Relaxed structures from a DFT study of these cases:
- HfCl4 adsorbed on α-cristobalite SiO2(101) with 4.9 Cl per nm²
- the reaction HfCl4 → HfCl3* + Cl* (opening one of the surface's Si-O bonds) on α-cristobalite SiO2(101) with 4.9 Cl per nm²

They can include metastable forms and reference structures, such as a clean host or a free molecule. Learned potentials proposed many of the starting structures, and made any amorphous part.

A slab (Cl12H8HfO56Si32), relaxed in r2SCAN+rVV10 with the first 40 atoms held:
109
Lattice="12.8567 0 0 -2.0524 12.6918 0 0 0 27.5" pbc="T T F"
H 7.08 2.814 6
H 3.353 5.987 6
H -0.375 9.16 6
H 8.755 12.333 6
H 1.73 0.184 6.474
H 10.859 3.357 6.474
H 7.132 6.53 6.474
H 3.405 9.703 6.474
O 5.86 1.102 7.332
O 2.133 4.275 7.332
O 11.262 7.448 7.332
O 7.535 10.621 7.332
Si 6.589 2.542 7.355
Si 2.862 5.715 7.355
Si -0.866 8.888 7.355
Si 8.264 12.061 7.355
Si 2.254 0.294 7.843
O 9.266 0.518 7.774
Si 11.383 3.467 7.843
O 5.539 3.691 7.774
Si 7.656 6.64 7.843
O 1.812 6.864 7.774
Si 3.929 9.813 7.843
O 10.942 10.037 7.774
O 0 2.816 7.898
O 9.129 5.989 7.898
O 5.402 9.162 7.898
O 1.675 12.335 7.898
Si 5.232 0.017 8.345
O 2.383 1.84 8.29
Si 1.505 3.19 8.345
O 11.512 5.013 8.29
Si 10.634 6.363 8.345
O 7.785 8.186 8.29
Si 6.907 9.536 8.345
O 4.058 11.358 8.29
O 7.806 2.577 8.414
O 4.078 5.75 8.414
O 0.351 8.923 8.414
O 9.48 12.096 8.414
Si 9.104 1.719 8.845
Si 5.376 4.891 8.845
Si 1.648 8.065 8.842
Si 10.778 11.238 8.843
O 10.408 2.673 8.866
O 6.679 5.848 8.865
O 2.953 9.02 8.865
O -0.775 12.193 8.865
O 5.26 0.643 9.837
O 1.536 3.826 9.831
O 10.662 7.003 9.832
O 6.947 10.158 9.835
O 8.907 1.127 10.334
O 5.189 4.281 10.326
O 1.446 7.46 10.321
O 10.575 10.633 10.322
Si 4.753 0.385 11.346
Si 1.035 3.558 11.341
O 9.437 5.279 11.337
Si 10.161 6.724 11.341
Si 6.443 9.895 11.342
O 0.312 2.114 11.361
O 5.702 8.464 11.39
O 1.972 11.639 11.387
O 5.393 11.055 11.745
O 11.041 0.624 11.814
Si 9.567 1.28 11.803
O 3.719 1.54 11.784
O 7.314 3.789 11.836
Si 5.838 4.443 11.799
O -0.012 4.703 11.781
O 3.579 6.956 11.795
Si 2.105 7.617 11.787
O 9.116 7.869 11.797
O -0.147 10.128 11.798
Si -1.621 10.789 11.789
O 9.702 2.829 12.232
O 5.983 6.002 12.192
O 2.256 9.173 12.192
O -1.471 12.345 12.194
Si 12.535 0.981 12.316
Si 8.807 4.166 12.321
Si 5.063 7.314 12.32
Si 1.337 10.489 12.32
O 6.008 0.442 12.366
O 2.282 3.625 12.362
O 11.406 6.779 12.367
O 7.684 9.965 12.368
O 8.615 0.49 12.84
Si 3.559 2.76 12.837
O 4.876 3.686 12.843
Si -0.164 5.924 12.833
O 1.151 6.855 12.833
Si 8.965 9.099 12.84
O 10.285 10.023 12.835
Si 5.242 12.271 12.793
Cl 12.507 1.625 14.228
Cl 8.814 4.889 14.207
Cl 1.275 11.1 14.246
Cl 4.993 7.91 14.251
Cl 3.263 2.076 14.706
Cl -0.418 5.249 14.713
Cl 8.685 8.454 14.726
Cl 4.946 11.476 14.65
Cl 6.869 2.186 15.287
Cl 7.911 12.588 16.099
Hf 7.991 0.862 16.825
Cl 4.569 12.111 18.002
Cl 8.686 2.385 18.399

A slab (Cl12H8HfO56Si32), relaxed in r2SCAN+rVV10 with the first 40 atoms held:
109
Lattice="12.8567 0 0 -2.0524 12.6918 0 0 0 27.5" pbc="T T F"
H 7.08 2.814 6
H 3.353 5.987 6
H -0.375 9.16 6
H 8.755 12.333 6
H 1.73 0.184 6.474
H 10.859 3.357 6.474
H 7.132 6.53 6.474
H 3.405 9.703 6.474
O 5.86 1.102 7.332
O 2.133 4.275 7.332
O 11.262 7.448 7.332
O 7.535 10.621 7.332
Si 6.589 2.542 7.355
Si 2.862 5.715 7.355
Si -0.866 8.888 7.355
Si 8.264 12.061 7.355
Si 2.254 0.294 7.843
O 9.266 0.518 7.774
Si 11.383 3.467 7.843
O 5.539 3.691 7.774
Si 7.656 6.64 7.843
O 1.812 6.864 7.774
Si 3.929 9.813 7.843
O 10.942 10.037 7.774
O 0 2.816 7.898
O 9.129 5.989 7.898
O 5.402 9.162 7.898
O 1.675 12.335 7.898
Si 5.232 0.017 8.345
O 2.383 1.84 8.29
Si 1.505 3.19 8.345
O 11.512 5.013 8.29
Si 10.634 6.363 8.345
O 7.785 8.186 8.29
Si 6.907 9.536 8.345
O 4.058 11.358 8.29
O 7.806 2.577 8.414
O 4.078 5.75 8.414
O 0.351 8.923 8.414
O 9.48 12.096 8.414
Si 9.105 1.719 8.846
Si 5.376 4.891 8.844
Si 1.648 8.065 8.842
Si 10.778 11.237 8.843
O 10.408 2.674 8.866
O 6.679 5.848 8.865
O 2.952 9.02 8.865
O -0.774 12.192 8.866
O 5.258 0.642 9.837
O 1.539 3.826 9.832
O 10.66 7.002 9.832
O 6.948 10.157 9.835
O 8.912 1.127 10.335
O 5.187 4.28 10.324
O 1.445 7.46 10.321
O 10.572 10.634 10.322
Si 4.746 0.383 11.344
O 0.306 2.111 11.346
Si 1.033 3.553 11.34
O 9.433 5.279 11.337
Si 10.158 6.724 11.341
Si 6.44 9.893 11.34
O 5.696 8.464 11.388
O 1.968 11.636 11.386
O 5.389 11.055 11.737
O 11.038 0.624 11.831
Si 9.565 1.28 11.807
O 3.714 1.539 11.781
O 7.31 3.788 11.831
Si 5.835 4.442 11.796
O -0.015 4.698 11.783
O 3.576 6.955 11.798
Si 2.102 7.615 11.789
O 9.114 7.87 11.797
O -0.153 10.126 11.798
Si -1.626 10.79 11.79
O 9.697 2.83 12.237
O 5.982 6.001 12.189
O 2.251 9.171 12.196
O -1.474 12.345 12.196
Si 12.537 0.984 12.316
Si 8.802 4.167 12.321
Si 5.061 7.313 12.32
Si 1.331 10.487 12.319
O 5.999 0.441 12.366
O 2.274 3.614 12.37
O 11.404 6.777 12.366
O 7.677 9.962 12.372
O 8.605 0.49 12.838
Si 3.558 2.756 12.839
O 4.873 3.686 12.839
Si -0.168 5.92 12.834
O 1.148 6.85 12.833
Si 8.961 9.099 12.842
O 10.278 10.026 12.836
Si 5.234 12.27 12.784
Cl 12.536 1.65 14.22
Cl 8.8 4.888 14.207
Cl 1.265 11.1 14.245
Cl 4.997 7.906 14.251
Cl 4.93 11.463 14.64
Cl 3.291 2.069 14.711
Cl -0.426 5.251 14.715
Cl 8.684 8.45 14.726
Cl 6.969 2.131 15.357
Cl 8.015 12.376 15.871
Hf 8.18 0.709 16.739
Cl 4.804 11.998 18.011
Cl 9.069 2.173 18.271

A slab (Cl12H8HfO56Si32), relaxed in r2SCAN+rVV10 with the first 40 atoms held:
109
Lattice="12.8567 0 0 -2.0524 12.6918 0 0 0 27.5" pbc="T T F"
H 7.08 2.814 6
H 3.353 5.987 6
H -0.375 9.16 6
H 8.755 12.333 6
H 1.73 0.184 6.474
H 10.859 3.357 6.474
H 7.132 6.53 6.474
H 3.405 9.703 6.474
O 5.86 1.102 7.332
O 2.133 4.275 7.332
O 11.262 7.448 7.332
O 7.535 10.621 7.332
Si 6.589 2.542 7.355
Si 2.862 5.715 7.355
Si -0.866 8.888 7.355
Si 8.264 12.061 7.355
Si 2.254 0.294 7.843
O 9.266 0.518 7.774
Si 11.383 3.467 7.843
O 5.539 3.691 7.774
Si 7.656 6.64 7.843
O 1.812 6.864 7.774
Si 3.929 9.813 7.843
O 10.942 10.037 7.774
O 0 2.816 7.898
O 9.129 5.989 7.898
O 5.402 9.162 7.898
O 1.675 12.335 7.898
Si 5.232 0.017 8.345
O 2.383 1.84 8.29
Si 1.505 3.19 8.345
O 11.512 5.013 8.29
Si 10.634 6.363 8.345
O 7.785 8.186 8.29
Si 6.907 9.536 8.345
O 4.058 11.358 8.29
O 7.806 2.577 8.414
O 4.078 5.75 8.414
O 0.351 8.923 8.414
O 9.48 12.096 8.414
Si 9.105 1.719 8.846
Si 5.376 4.891 8.844
Si 1.648 8.065 8.842
Si 10.778 11.238 8.843
O 10.408 2.674 8.866
O 6.679 5.848 8.865
O 2.953 9.02 8.866
O -0.774 12.192 8.865
O 5.258 0.641 9.838
O 1.54 3.827 9.832
O 10.661 7.002 9.832
O 6.949 10.157 9.835
O 8.914 1.126 10.335
O 5.184 4.279 10.322
O 1.444 7.459 10.32
O 10.572 10.636 10.323
Si 4.745 0.381 11.344
O 0.306 2.109 11.339
Si 1.033 3.552 11.339
O 9.434 5.279 11.34
Si 10.159 6.725 11.341
Si 6.439 9.891 11.34
O 5.696 8.462 11.385
O 1.964 11.634 11.382
O 5.387 11.053 11.736
O 11.038 0.626 11.839
Si 9.564 1.28 11.809
O 3.712 1.536 11.782
O 7.31 3.786 11.825
Si 5.835 4.441 11.793
O -0.014 4.696 11.784
O 3.576 6.955 11.795
Si 2.102 7.614 11.788
O 9.116 7.872 11.795
O -0.156 10.125 11.802
Si -1.628 10.791 11.792
O 9.695 2.83 12.239
O 5.982 5.999 12.187
O 2.249 9.17 12.195
O -1.474 12.346 12.198
Si 12.539 0.987 12.316
Si 8.799 4.167 12.321
Si 5.061 7.311 12.317
Si 1.33 10.486 12.319
O 5.995 0.436 12.369
O 2.274 3.61 12.37
O 11.406 6.778 12.364
O 7.674 9.959 12.374
O 8.6 0.489 12.837
Si 3.559 2.755 12.838
O 4.874 3.684 12.837
Si -0.167 5.919 12.833
O 1.149 6.848 12.833
Si 8.96 9.098 12.842
O 10.274 10.028 12.838
Si 5.232 12.265 12.785
Cl 12.55 1.668 14.215
Cl 8.784 4.888 14.206
Cl 4.997 7.904 14.249
Cl 1.27 11.102 14.244
Cl 4.928 11.454 14.638
Cl 3.299 2.072 14.713
Cl -0.429 5.255 14.715
Cl 8.687 8.439 14.724
Cl 7.088 2.077 15.449
Cl 8.108 12.213 15.714
Hf 8.358 0.591 16.708
Cl 5.053 11.878 18.046
Cl 9.389 1.992 18.21

A slab (Cl12H8HfO56Si32), relaxed in r2SCAN+rVV10 with the first 40 atoms held:
109
Lattice="12.8567 0 0 -2.0524 12.6918 0 0 0 27.5" pbc="T T F"
H 7.08 2.814 6
H 3.353 5.987 6
H -0.375 9.16 6
H 8.755 12.333 6
H 1.73 0.184 6.474
H 10.859 3.357 6.474
H 7.132 6.53 6.474
H 3.405 9.703 6.474
O 5.86 1.102 7.332
O 2.133 4.275 7.332
O 11.262 7.448 7.332
O 7.535 10.621 7.332
Si 6.589 2.542 7.355
Si 2.862 5.715 7.355
Si -0.866 8.888 7.355
Si 8.264 12.061 7.355
Si 2.254 0.294 7.843
O 9.266 0.518 7.774
Si 11.383 3.467 7.843
O 5.539 3.691 7.774
Si 7.656 6.64 7.843
O 1.812 6.864 7.774
Si 3.929 9.813 7.843
O 10.942 10.037 7.774
O 0 2.816 7.898
O 9.129 5.989 7.898
O 5.402 9.162 7.898
O 1.675 12.335 7.898
Si 5.232 0.017 8.345
O 2.383 1.84 8.29
Si 1.505 3.19 8.345
O 11.512 5.013 8.29
Si 10.634 6.363 8.345
O 7.785 8.186 8.29
Si 6.907 9.536 8.345
O 4.058 11.358 8.29
O 7.806 2.577 8.414
O 4.078 5.75 8.414
O 0.351 8.923 8.414
O 9.48 12.096 8.414
Si 9.104 1.719 8.846
Si 5.376 4.891 8.843
Si 1.648 8.065 8.842
Si 10.778 11.238 8.843
O 10.408 2.674 8.866
O 6.679 5.848 8.866
O 2.953 9.02 8.865
O -0.774 12.192 8.865
O 5.257 0.643 9.837
O 1.539 3.826 9.833
O 10.662 7.001 9.831
O 6.953 10.154 9.836
O 8.913 1.127 10.336
O 5.18 4.279 10.32
O 1.445 7.461 10.322
O 10.573 10.639 10.325
Si 4.744 0.391 11.344
Si 1.032 3.561 11.342
Si 10.158 6.737 11.341
Si 6.439 9.903 11.341
O 0.3 2.121 11.353
O 9.427 5.295 11.354
O 5.686 8.479 11.397
O 1.962 11.646 11.392
O 5.396 11.078 11.722
O 11.035 0.63 11.842
Si 9.563 1.29 11.809
O 3.713 1.551 11.777
O 7.308 3.791 11.816
Si 5.834 4.449 11.788
O -0.012 4.71 11.78
O 3.575 6.96 11.803
Si 2.102 7.621 11.79
O 9.117 7.891 11.782
O -0.157 10.132 11.806
Si -1.629 10.799 11.794
O 9.7 2.841 12.227
O 5.985 6.009 12.175
O 2.25 9.179 12.193
O -1.474 12.355 12.197
Si 12.535 0.992 12.322
Si 8.794 4.171 12.322
Si 5.061 7.318 12.321
Si 1.328 10.493 12.323
O 5.996 0.454 12.368
O 2.272 3.62 12.375
O 11.404 6.791 12.365
O 7.67 9.969 12.379
O 8.596 0.513 12.845
Si 3.561 2.766 12.837
O 4.875 3.698 12.839
Si -0.169 5.931 12.832
O 1.147 6.861 12.837
Si 8.959 9.107 12.841
O 10.272 10.041 12.842
Si 5.233 12.282 12.779
Cl 12.54 1.661 14.226
Cl 8.758 4.86 14.218
Cl 5.003 7.892 14.258
Cl 1.267 11.101 14.25
Cl 4.914 11.453 14.621
Cl 3.313 2.075 14.711
Cl -0.436 5.258 14.71
Cl 8.691 8.424 14.714
Cl 7.243 2.015 15.704
Cl 8.148 12.08 15.697
Hf 8.422 0.358 16.825
Cl 5.051 11.54 17.98
Cl 9.468 1.534 18.5

A slab (Cl12H8HfO56Si32), relaxed in r2SCAN+rVV10 with the first 40 atoms held:
109
Lattice="12.8567 0 0 -2.0524 12.6918 0 0 0 27.5" pbc="T T F"
H 7.08 2.814 6
H 3.353 5.987 6
H -0.375 9.16 6
H 8.755 12.333 6
H 1.73 0.184 6.474
H 10.859 3.357 6.474
H 7.132 6.53 6.474
H 3.405 9.703 6.474
O 5.86 1.102 7.332
O 2.133 4.275 7.332
O 11.262 7.448 7.332
O 7.535 10.621 7.332
Si 6.589 2.542 7.355
Si 2.862 5.715 7.355
Si -0.866 8.888 7.355
Si 8.264 12.061 7.355
Si 2.254 0.294 7.843
O 9.266 0.518 7.774
Si 11.383 3.467 7.843
O 5.539 3.691 7.774
Si 7.656 6.64 7.843
O 1.812 6.864 7.774
Si 3.929 9.813 7.843
O 10.942 10.037 7.774
O 0 2.816 7.898
O 9.129 5.989 7.898
O 5.402 9.162 7.898
O 1.675 12.335 7.898
Si 5.232 0.017 8.345
O 2.383 1.84 8.29
Si 1.505 3.19 8.345
O 11.512 5.013 8.29
Si 10.634 6.363 8.345
O 7.785 8.186 8.29
Si 6.907 9.536 8.345
O 4.058 11.358 8.29
O 7.806 2.577 8.414
O 4.078 5.75 8.414
O 0.351 8.923 8.414
O 9.48 12.096 8.414
Si 9.103 1.718 8.843
Si 5.377 4.893 8.845
Si 1.649 8.064 8.844
Si 10.778 11.238 8.842
O 10.408 2.673 8.866
O 6.681 5.847 8.866
O 2.952 9.021 8.865
O -0.775 12.193 8.865
O 5.274 0.638 9.835
O 1.531 3.816 9.837
O 10.666 6.999 9.831
O 6.934 10.175 9.832
O 8.9 1.115 10.323
O 5.182 4.301 10.335
O 1.46 7.454 10.325
O 10.574 10.633 10.321
Si 4.767 0.377 11.341
Si 1.022 3.56 11.345
Si 10.163 6.732 11.341
O 5.707 8.455 11.343
Si 6.432 9.9 11.342
O 0.293 2.122 11.388
O 9.437 5.289 11.356
O 1.971 11.64 11.393
O 3.717 1.541 11.736
O 11.031 0.609 11.801
Si 9.559 1.273 11.79
O 7.312 3.798 11.824
Si 5.839 4.455 11.805
O -0.01 4.716 11.783
O 3.585 6.963 11.832
Si 2.109 7.617 11.797
O 9.116 7.878 11.78
O -0.15 10.13 11.794
Si -1.623 10.791 11.787
O 5.389 11.047 11.796
O 9.71 2.829 12.193
O 5.973 6.004 12.235
O 2.255 9.176 12.19
O -1.472 12.348 12.191
Si 12.516 0.971 12.321
Si 8.809 4.157 12.317
Si 5.076 7.341 12.324
Si 1.334 10.487 12.321
O 6.005 0.448 12.371
O 2.276 3.617 12.366
O 11.408 6.797 12.365
O 7.679 9.956 12.366
O 8.605 0.51 12.837
Si 3.563 2.754 12.785
O 4.883 3.665 12.84
Si -0.17 5.935 12.838
O 1.147 6.861 12.842
Si 8.964 9.099 12.832
O 10.279 10.03 12.833
Si 5.236 12.276 12.841
Cl 12.455 1.58 14.247
Cl 8.792 4.809 14.227
Cl 5.072 8.054 14.212
Cl 1.263 11.077 14.253
Cl 3.263 1.945 14.64
Cl -0.454 5.249 14.707
Cl 8.708 8.426 14.712
Cl 4.956 11.625 14.725
Cl 3.171 5.321 15.33
Cl 6.279 2.96 15.994
Hf 4.326 3.924 16.783
Cl 2.981 2.48 17.986
Cl 5.089 5.399 18.372

A slab (Cl12H8HfO56Si32), relaxed in r2SCAN+rVV10 with the first 40 atoms held:
109
Lattice="12.8567 0 0 -2.0524 12.6918 0 0 0 27.5" pbc="T T F"
H 7.08 2.814 6
H 3.353 5.987 6
H -0.375 9.16 6
H 8.755 12.333 6
H 1.73 0.184 6.474
H 10.859 3.357 6.474
H 7.132 6.53 6.474
H 3.405 9.703 6.474
O 5.86 1.102 7.332
O 2.133 4.275 7.332
O 11.262 7.448 7.332
O 7.535 10.621 7.332
Si 6.589 2.542 7.355
Si 2.862 5.715 7.355
Si -0.866 8.888 7.355
Si 8.264 12.061 7.355
Si 2.254 0.294 7.843
O 9.266 0.518 7.774
Si 11.383 3.467 7.843
O 5.539 3.691 7.774
Si 7.656 6.64 7.843
O 1.812 6.864 7.774
Si 3.929 9.813 7.843
O 10.942 10.037 7.774
O 0 2.816 7.898
O 9.129 5.989 7.898
O 5.402 9.162 7.898
O 1.675 12.335 7.898
Si 5.232 0.017 8.345
O 2.383 1.84 8.29
Si 1.505 3.19 8.345
O 11.512 5.013 8.29
Si 10.634 6.363 8.345
O 7.785 8.186 8.29
Si 6.907 9.536 8.345
O 4.058 11.358 8.29
O 7.806 2.577 8.414
O 4.078 5.75 8.414
O 0.351 8.923 8.414
O 9.48 12.096 8.414
Si 9.104 1.719 8.845
Si 5.376 4.891 8.845
Si 1.648 8.065 8.842
Si 10.778 11.238 8.843
O 10.408 2.673 8.866
O 6.679 5.848 8.865
O 2.953 9.02 8.866
O -0.774 12.192 8.866
O 5.259 0.644 9.836
O 1.537 3.826 9.831
O 10.662 7.001 9.833
O 6.948 10.158 9.835
O 8.907 1.126 10.333
O 5.188 4.28 10.325
O 1.446 7.46 10.321
O 10.575 10.634 10.323
Si 4.754 0.382 11.346
Si 1.038 3.555 11.341
O 9.441 5.274 11.34
Si 10.163 6.721 11.342
Si 6.444 9.89 11.341
O 0.316 2.11 11.357
O 5.706 8.458 11.385
O 1.974 11.635 11.382
O 5.391 11.047 11.745
O 11.043 0.622 11.813
Si 9.568 1.275 11.803
O 3.72 1.534 11.789
O 7.315 3.787 11.831
Si 5.839 4.44 11.797
O -0.011 4.698 11.784
O 3.581 6.956 11.793
Si 2.107 7.615 11.786
O 9.117 7.864 11.8
O -0.148 10.127 11.797
Si -1.622 10.789 11.79
O 9.701 2.823 12.236
O 5.983 5.997 12.194
O 2.255 9.171 12.194
O -1.472 12.343 12.199
Si 12.537 0.981 12.315
Si 8.807 4.162 12.322
Si 5.065 7.311 12.318
Si 1.337 10.488 12.318
O 6.009 0.437 12.364
O 2.286 3.622 12.361
O 11.409 6.777 12.366
O 7.684 9.96 12.369
O 8.616 0.48 12.838
Si 3.561 2.757 12.839
O 4.88 3.68 12.842
Si -0.162 5.921 12.833
O 1.154 6.851 12.832
Si 8.966 9.096 12.841
O 10.285 10.02 12.835
Si 5.241 12.264 12.79
Cl 12.507 1.636 14.223
Cl 8.807 4.881 14.209
Cl 4.996 7.911 14.247
Cl 1.273 11.104 14.242
Cl 4.941 11.466 14.647
Cl 3.267 2.08 14.711
Cl -0.414 5.252 14.715
Cl 8.687 8.452 14.727
Cl 6.896 2.152 15.327
Cl 7.953 12.502 16.021
Hf 8.06 0.789 16.803
Cl 4.672 12.036 18.018
Cl 8.815 2.287 18.373

A slab (Cl8H8O56Si32), relaxed in r2SCAN+rVV10 with the first 40 atoms held:
104
Lattice="12.8567 0 0 -2.0524 12.6918 0 0 0 27.5" pbc="T T F"
H 7.08 2.814 6
H 3.353 5.987 6
H -0.375 9.16 6
H 8.755 12.333 6
H 1.73 0.184 6.474
H 10.859 3.357 6.474
H 7.132 6.53 6.474
H 3.405 9.703 6.474
O 5.86 1.102 7.332
O 2.133 4.275 7.332
O 11.262 7.448 7.332
O 7.535 10.621 7.332
Si 6.589 2.542 7.355
Si 2.862 5.715 7.355
Si -0.866 8.888 7.355
Si 8.264 12.061 7.355
Si 2.254 0.295 7.843
O 9.267 0.518 7.773
Si 11.383 3.467 7.843
O 5.539 3.691 7.773
Si 7.656 6.64 7.843
O 1.812 6.864 7.773
Si 3.929 9.813 7.843
O 10.941 10.037 7.773
O 0 2.816 7.898
O 9.129 5.989 7.898
O 5.402 9.162 7.898
O 1.675 12.335 7.898
Si 5.232 0.017 8.345
O 2.383 1.84 8.29
Si 1.505 3.19 8.345
O 11.512 5.013 8.29
Si 10.634 6.363 8.345
O 7.785 8.186 8.29
Si 6.907 9.536 8.345
O 4.058 11.358 8.29
O 7.806 2.577 8.414
O 4.078 5.75 8.414
O 0.351 8.923 8.414
O 9.481 12.096 8.414
Si 9.103 1.719 8.842
Si 5.376 4.892 8.843
Si 1.649 8.065 8.842
Si 10.778 11.238 8.842
O 10.407 2.674 8.865
O 6.68 5.847 8.865
O 2.952 9.02 8.865
O -0.775 12.193 8.865
O 5.265 0.646 9.835
O 1.537 3.818 9.835
O 10.667 6.991 9.835
O 6.939 10.165 9.834
O 8.906 1.113 10.323
O 5.179 4.286 10.323
O 1.452 7.46 10.323
O 10.581 10.633 10.324
Si 1.045 3.566 11.35
Si 10.174 6.739 11.35
Si 4.774 0.395 11.35
O 0.314 2.129 11.397
O 9.442 5.303 11.396
O 5.716 8.477 11.397
Si 6.449 9.913 11.35
O 1.99 11.649 11.399
O 11.048 0.616 11.79
Si 9.575 1.276 11.786
O 3.734 1.551 11.779
O 7.32 3.789 11.793
Si 5.847 4.45 11.786
O 0.004 4.722 11.779
O 3.594 6.963 11.791
Si 2.12 7.623 11.786
O 9.134 7.895 11.778
O -0.132 10.137 11.789
Si -1.607 10.795 11.786
O 5.409 11.069 11.78
O 9.724 2.834 12.184
O 5.997 6.007 12.185
O 2.269 9.18 12.187
O -1.459 12.352 12.188
Si 12.531 0.975 12.32
Si 8.804 4.148 12.319
Si 5.077 7.322 12.319
Si 1.35 10.495 12.32
O 6.027 0.464 12.365
O 2.298 3.635 12.366
O 11.427 6.807 12.366
O 7.702 9.982 12.365
O 8.626 0.519 12.843
Si 3.577 2.769 12.832
O 4.896 3.694 12.842
Si -0.15 5.941 12.832
O 1.17 6.863 12.841
Si 8.98 9.114 12.831
O 10.302 10.035 12.842
Si 5.253 12.288 12.832
Cl 8.733 4.743 14.25
Cl 5.003 7.917 14.25
Cl 12.454 1.572 14.25
Cl 1.275 11.09 14.251
Cl 3.3 2.082 14.706
Cl -0.426 5.255 14.706
Cl 8.703 8.427 14.705
Cl 4.974 11.603 14.706
